Relaxed structures: I-42d CuGaS2(110) on Fd-3m Si(100)

3 cells of CuGaS2(110) on 8 of Si(100), with [1-10] along [011]; the film is strained by +2.4% and −2.1% in the plane and +0.5% along its normal. The learned potential PET-MAD placed the film on the substrate, for up to three pairs of terminations. DFT then relaxed up to 6 Å on each side of the interface, with the rest of the substrate held and the rest of the film rigid, and the same atoms of each slab alone.

The interface (36 Cu, 36 Ga, 16 H, 72 S and 136 Si atoms), relaxed in r2SCAN+rVV10:
296
Lattice="-7.6806 0 0 -3.8403 -15.3612 0 0 0 60.48" pbc="T T F"
H -9.598 -13.702 7.3
H -5.758 -13.702 7.3
H -9.598 -9.861 7.3
H -5.758 -9.861 7.3
H -5.758 -6.021 7.3
H -1.918 -6.021 7.3
H -5.758 -2.181 7.3
H -1.918 -2.181 7.3
H -9.606 -11.671 8.45
H -5.766 -11.671 8.45
H -9.606 -7.83 8.45
H -5.766 -7.83 8.45
H -5.766 -3.99 8.45
H -1.926 -3.99 8.45
H -5.766 -0.15 8.45
H -1.926 -0.15 8.45
Si -9.601 -13.138 8.674
Si -5.761 -13.138 8.674
Si -9.601 -9.298 8.674
Si -5.761 -9.298 8.674
Si -5.761 -5.457 8.674
Si -1.92 -5.457 8.674
Si -5.761 -1.617 8.674
Si -1.92 -1.617 8.674
Si -7.682 -13.466 9.965
Si -3.842 -13.466 9.965
Si -7.682 -9.625 9.965
Si -3.842 -9.625 9.965
Si -7.682 -5.785 9.965
Si -3.842 -5.785 9.965
Si -7.682 -1.945 9.965
Si -3.842 -1.945 9.965
Si -7.68 -11.543 11.322
Si -3.84 -11.543 11.322
Si -7.68 -7.703 11.322
Si -3.84 -7.703 11.322
Si -7.68 -3.863 11.322
Si -3.84 -3.863 11.322
Si -7.68 -0.022 11.322
Si -3.84 -0.022 11.322
Si -9.601 -15.359 12.678
Si -5.761 -15.359 12.678
Si -9.601 -11.519 12.678
Si -5.761 -11.519 12.678
Si -5.761 -7.679 12.678
Si -1.921 -7.679 12.678
Si -5.761 -3.838 12.678
Si -1.921 -3.838 12.678
Si -9.601 -13.441 14.032
Si -5.76 -13.441 14.032
Si -9.601 -9.601 14.032
Si -5.76 -9.601 14.032
Si -5.76 -5.76 14.032
Si -1.92 -5.76 14.032
Si -5.76 -1.92 14.032
Si -1.92 -1.92 14.032
Si -7.681 -13.441 15.39
Si -3.84 -13.441 15.39
Si -7.681 -9.601 15.39
Si -3.84 -9.601 15.39
Si -7.681 -5.76 15.39
Si -3.84 -5.76 15.39
Si -7.681 -1.92 15.39
Si -3.84 -1.92 15.39
Si -7.681 -11.521 16.748
Si -3.84 -11.521 16.748
Si -7.681 -7.681 16.748
Si -3.84 -7.681 16.748
Si -7.681 -3.84 16.748
Si -3.84 -3.84 16.748
Si -3.84 0 16.748
Si 0 0 16.748
Si -9.601 -11.521 18.106
Si -5.76 -11.521 18.106
Si -5.76 -7.681 18.106
Si -1.92 -7.681 18.106
Si -5.76 -3.84 18.106
Si -1.92 -3.84 18.106
Si -5.76 0 18.106
Si -1.92 0 18.106
Si -9.601 -13.441 19.463
Si -5.76 -13.441 19.463
Si -9.601 -9.601 19.463
Si -5.76 -9.601 19.463
Si -5.76 -5.76 19.463
Si -1.92 -5.76 19.463
Si -5.76 -1.92 19.463
Si -1.92 -1.92 19.463
Si -7.681 -13.441 20.821
Si -3.84 -13.441 20.821
Si -7.681 -9.601 20.821
Si -3.84 -9.601 20.821
Si -7.681 -5.76 20.821
Si -3.84 -5.76 20.821
Si -7.681 -1.92 20.821
Si -3.84 -1.92 20.821
Si -7.681 -11.521 22.179
Si -3.84 -11.521 22.179
Si -7.681 -7.681 22.179
Si -3.84 -7.681 22.179
Si -7.681 -3.84 22.179
Si -3.84 -3.84 22.179
Si -3.84 0 22.179
Si 0 0 22.179
Si -9.601 -11.521 23.537
Si -5.76 -11.521 23.537
Si -5.76 -7.681 23.537
Si -1.92 -7.681 23.537
Si -5.76 -3.84 23.537
Si -1.92 -3.84 23.537
Si -5.76 0 23.537
Si -1.92 0 23.537
Si -9.601 -13.441 24.894
Si -5.76 -13.441 24.894
Si -9.601 -9.601 24.894
Si -5.76 -9.601 24.894
Si -5.76 -5.76 24.894
Si -1.92 -5.76 24.894
Si -5.76 -1.92 24.894
Si -1.92 -1.92 24.894
Si -3.841 -13.448 26.228
Si -3.849 -5.715 26.225
Si -7.691 -1.965 26.177
Si -7.674 -13.384 26.268
Si -7.656 -9.662 26.294
Si -3.849 -9.609 26.278
Si -7.674 -5.762 26.297
Si -3.843 -1.901 26.284
Si -7.671 -0.071 27.471
Si -7.678 -15.293 27.596
Si -3.845 -11.569 27.632
Si -7.597 -7.734 27.624
Si -3.838 -7.611 27.569
Si -7.772 -3.783 27.619
Si -3.889 -3.843 27.643
Si -7.643 -11.543 27.779
Si -9.569 -7.732 28.862
Si -5.807 -0.027 28.878
Si -1.858 -0.039 28.855
Si -5.852 -3.685 28.963
Si -9.638 -11.586 29.095
Si -5.686 -7.608 29.064
Si -1.998 -3.853 29.051
Si -5.682 -11.572 29.187
Si -10.282 -13.578 30.241
Si -2.531 -9.566 30.166
Si -4.953 -9.531 30.223
Si -5.03 -13.63 30.265
Si -1.731 -5.901 30.263
Si -6.238 -5.603 30.252
Si -2.1 -1.853 30.351
Si -5.596 -1.792 30.418
Cu -3.766 -0.662 31.568
Ga -7.6 -11.447 31.674
Ga -7.746 -1.497 31.674
Cu -7.754 -5.644 31.956
S -5.707 -14.57 32.103
S -9.405 -14.448 32.076
S -9.312 -9.599 32.129
Ga -3.35 -5.811 32.091
S -5.455 -4.796 32.142
S -5.59 -9.759 32.299
S -1.754 -4.202 32.522
Cu -3.5 -10.561 32.782
Cu -5.722 -13.402 34.019
Cu -9.43 -8.325 34.048
Ga -5.553 -8.166 34.011
S -7.545 -7.008 33.964
S -7.497 -1.763 33.986
S -3.699 -1.746 34.004
Ga -9.368 -13.284 34.081
S -7.532 -12.015 34.069
S -3.591 -7.017 34.051
S -3.732 -12.239 34.167
Cu -5.603 -2.971 34.202
Ga -1.746 -2.929 34.323
S -5.64 -14.666 35.939
S -9.465 -14.632 35.93
Ga -3.709 -10.792 35.945
S -5.6 -9.487 35.898
Ga -7.549 -5.701 35.888
Cu -3.697 -5.683 35.898
S -5.619 -4.44 35.916
Cu -7.54 -0.508 35.94
Ga -3.737 -0.53 35.935
Cu -7.497 -10.761 35.951
S -9.45 -9.566 35.958
S -1.781 -4.433 36.025
Ga -5.622 -13.357 37.816
Cu -9.465 -13.35 37.818
S -7.539 -12.089 37.813
S -3.705 -12.086 37.815
Ga -9.462 -8.236 37.816
Cu -5.625 -8.229 37.818
S -7.545 -6.966 37.815
S -3.699 -6.968 37.813
Ga -5.622 -3.116 37.816
Cu -1.784 -3.109 37.818
S -7.539 -1.848 37.813
S -3.705 -1.846 37.815
S -9.463 -14.648 39.699
S -5.618 -14.648 39.704
Ga -7.541 -10.796 39.7
Cu -3.701 -10.79 39.7
S -9.458 -9.528 39.704
S -5.623 -9.527 39.699
Cu -7.541 -5.669 39.7
Ga -3.7 -5.675 39.7
S -5.618 -4.407 39.704
S -1.783 -4.407 39.699
Ga -7.541 -0.555 39.7
Cu -3.701 -0.549 39.7
Ga -9.462 -13.357 41.587
Cu -5.625 -13.35 41.589
S -7.545 -12.086 41.587
S -3.699 -12.089 41.584
Cu -9.465 -8.229 41.589
Ga -5.622 -8.236 41.587
S -7.539 -6.968 41.584
S -3.705 -6.966 41.587
Cu -5.625 -3.109 41.589
Ga -1.781 -3.116 41.587
S -7.545 -1.846 41.587
S -3.699 -1.848 41.584
S -9.458 -14.648 43.475
S -5.623 -14.648 43.47
Cu -7.541 -10.79 43.472
Ga -3.7 -10.796 43.471
S -9.463 -9.527 43.47
S -5.618 -9.528 43.475
Ga -7.541 -5.675 43.471
Cu -3.701 -5.669 43.472
S -5.623 -4.407 43.47
S -1.777 -4.407 43.475
Ga -3.7 -0.555 43.471
Cu -7.541 -0.549 43.472
Ga -5.622 -13.357 45.359
Cu -9.465 -13.35 45.361
S -7.539 -12.089 45.356
S -3.705 -12.086 45.359
Ga -9.462 -8.236 45.359
Cu -5.625 -8.229 45.361
S -7.545 -6.966 45.359
S -3.699 -6.968 45.356
Ga -5.622 -3.116 45.359
Cu -1.784 -3.109 45.361
S -7.539 -1.848 45.356
S -3.705 -1.846 45.359
S -9.463 -14.648 47.242
S -5.618 -14.648 47.247
Ga -7.541 -10.796 47.243
Cu -3.701 -10.79 47.244
S -9.458 -9.528 47.247
S -5.623 -9.527 47.242
Cu -7.541 -5.669 47.244
Ga -3.7 -5.675 47.243
S -5.618 -4.407 47.247
S -1.783 -4.407 47.242
Ga -7.541 -0.555 47.243
Cu -3.701 -0.549 47.244
Ga -9.473 -13.36 49.127
Cu -5.609 -13.335 49.143
S -7.552 -12.095 49.136
S -3.689 -12.069 49.125
Cu -9.449 -8.214 49.143
Ga -5.633 -8.24 49.127
S -3.711 -6.975 49.136
S -7.529 -6.949 49.125
Cu -5.609 -3.094 49.143
Ga -1.793 -3.119 49.127
S -7.552 -1.855 49.136
S -3.689 -1.829 49.125
S -9.473 -14.688 50.983
S -5.55 -14.675 51.011
Ga -3.657 -10.748 51.019
S -9.39 -9.554 51.011
S -5.632 -9.568 50.983
Ga -7.497 -5.627 51.019
S -5.55 -4.434 51.011
S -1.792 -4.447 50.983
Ga -3.657 -0.507 51.019
Cu -7.487 -11.012 51.184
Cu -3.647 -5.892 51.184
Cu -7.487 -0.772 51.184
Cu -9.402 -12.956 52.393
Ga -5.753 -12.903 52.396
Ga -9.593 -7.783 52.396
Cu -5.562 -7.836 52.393
Ga -5.753 -2.663 52.396
Cu -1.722 -2.716 52.393
S -3.734 -12.014 52.899
S -7.575 -6.893 52.899
S -3.734 -1.773 52.899
S -7.563 -12.035 53.217
S -3.723 -6.915 53.217
S -7.563 -1.794 53.217

The strained slab of I-42d CuGaS2(110) alone (36 Cu, 36 Ga and 72 S atoms), relaxed in r2SCAN+rVV10:
144
Lattice="-7.6806 0 0 -3.8403 -15.3612 0 0 0 34.56" pbc="T T F"
S -5.653 -14.586 6.6
S -9.494 -9.466 6.6
S -5.653 -4.346 6.601
S -9.491 -14.575 6.9
S -5.651 -9.454 6.9
S -1.811 -4.334 6.9
Cu -3.639 -10.402 7.398
Ga -7.674 -10.347 7.404
Cu -7.48 -5.282 7.398
Ga -3.834 -5.226 7.404
Cu -3.639 -0.161 7.398
Ga -7.674 -0.105 7.404
Cu -5.578 -13.531 8.615
Cu -9.418 -8.411 8.615
Cu -5.578 -3.29 8.615
Ga -9.429 -13.309 8.784
S -7.477 -12.11 8.802
S -3.72 -12.119 8.83
Ga -5.588 -8.188 8.784
S -7.56 -6.998 8.829
S -3.637 -6.99 8.802
Ga -1.748 -3.068 8.784
S -7.477 -1.869 8.802
S -3.72 -1.878 8.83
S -9.459 -14.619 10.683
S -5.638 -14.647 10.668
Cu -7.532 -10.771 10.674
Ga -3.722 -10.786 10.691
S -9.478 -9.526 10.668
S -5.619 -9.499 10.683
Ga -7.562 -5.665 10.691
Cu -3.692 -5.651 10.674
S -5.638 -4.406 10.668
S -1.779 -4.378 10.682
Cu -7.532 -0.531 10.674
Ga -3.723 -0.545 10.691
Cu -9.469 -13.341 12.569
Ga -5.626 -13.349 12.566
S -7.543 -12.081 12.563
S -3.709 -12.079 12.566
Ga -9.466 -8.228 12.566
Cu -5.629 -8.221 12.569
S -7.549 -6.958 12.566
S -3.703 -6.96 12.563
Ga -5.626 -3.108 12.566
Cu -1.788 -3.101 12.569
S -7.543 -1.84 12.563
S -3.709 -1.838 12.566
S -9.467 -14.64 14.45
S -5.627 -9.519 14.45
S -1.787 -4.399 14.45
S -5.622 -14.64 14.454
Ga -7.545 -10.787 14.451
Cu -3.705 -10.782 14.451
S -9.462 -9.52 14.454
Cu -7.545 -5.661 14.451
Ga -3.704 -5.667 14.451
S -5.622 -4.399 14.454
Ga -7.545 -0.547 14.451
Cu -3.705 -0.541 14.451
Ga -9.466 -13.349 16.338
Cu -5.628 -13.341 16.34
S -7.549 -12.079 16.338
S -3.703 -12.081 16.335
Cu -9.469 -8.221 16.34
Ga -5.626 -8.228 16.338
S -7.543 -6.96 16.335
S -3.709 -6.958 16.338
Cu -5.629 -3.101 16.34
Ga -1.785 -3.108 16.338
S -7.549 -1.838 16.338
S -3.703 -1.84 16.335
S -9.462 -14.64 18.226
S -5.627 -14.64 18.221
Cu -7.545 -10.782 18.223
Ga -3.704 -10.787 18.222
S -9.467 -9.519 18.221
S -5.622 -9.52 18.226
Ga -7.545 -5.667 18.222
Cu -3.705 -5.661 18.223
S -5.627 -4.399 18.221
S -1.781 -4.399 18.226
Cu -7.545 -0.541 18.223
Ga -3.704 -0.547 18.222
Cu -9.469 -13.341 20.112
Ga -5.626 -13.349 20.109
S -7.543 -12.081 20.107
S -3.709 -12.079 20.109
Ga -9.466 -8.228 20.109
Cu -5.629 -8.221 20.112
S -7.549 -6.958 20.109
S -3.703 -6.96 20.107
Ga -5.626 -3.108 20.109
Cu -1.788 -3.101 20.112
S -7.543 -1.84 20.107
S -3.709 -1.838 20.109
S -9.467 -14.64 21.993
S -5.622 -14.64 21.997
Ga -7.545 -10.787 21.994
Cu -3.705 -10.782 21.994
S -9.462 -9.52 21.997
S -5.627 -9.519 21.993
Cu -7.545 -5.661 21.994
Ga -3.704 -5.667 21.994
S -5.622 -4.399 21.997
S -1.787 -4.399 21.993
Ga -7.545 -0.547 21.994
Cu -3.705 -0.541 21.994
Ga -9.477 -13.352 23.878
Cu -5.613 -13.326 23.893
S -7.556 -12.088 23.887
S -3.693 -12.061 23.876
Cu -9.453 -8.206 23.893
Ga -5.637 -8.232 23.878
S -3.715 -6.967 23.887
S -7.533 -6.941 23.876
Cu -5.613 -3.086 23.893
Ga -1.797 -3.111 23.878
S -7.556 -1.847 23.887
S -3.693 -1.821 23.876
S -9.476 -14.68 25.734
S -5.636 -9.559 25.734
S -1.796 -4.439 25.734
S -5.554 -14.667 25.761
Ga -3.661 -10.74 25.77
S -9.394 -9.546 25.761
Ga -7.502 -5.619 25.77
S -5.554 -4.426 25.761
Ga -3.661 -0.499 25.77
Cu -7.491 -11.005 25.935
Cu -3.651 -5.884 25.935
Cu -7.491 -0.764 25.935
Cu -9.406 -12.948 27.144
Ga -5.757 -12.895 27.147
Ga -9.597 -7.775 27.147
Cu -5.566 -7.828 27.144
Ga -5.757 -2.655 27.147
Cu -1.726 -2.708 27.144
S -3.738 -12.005 27.65
S -7.579 -6.885 27.65
S -3.738 -1.765 27.65
S -7.567 -12.027 27.967
S -3.727 -6.907 27.967
S -7.567 -1.786 27.967
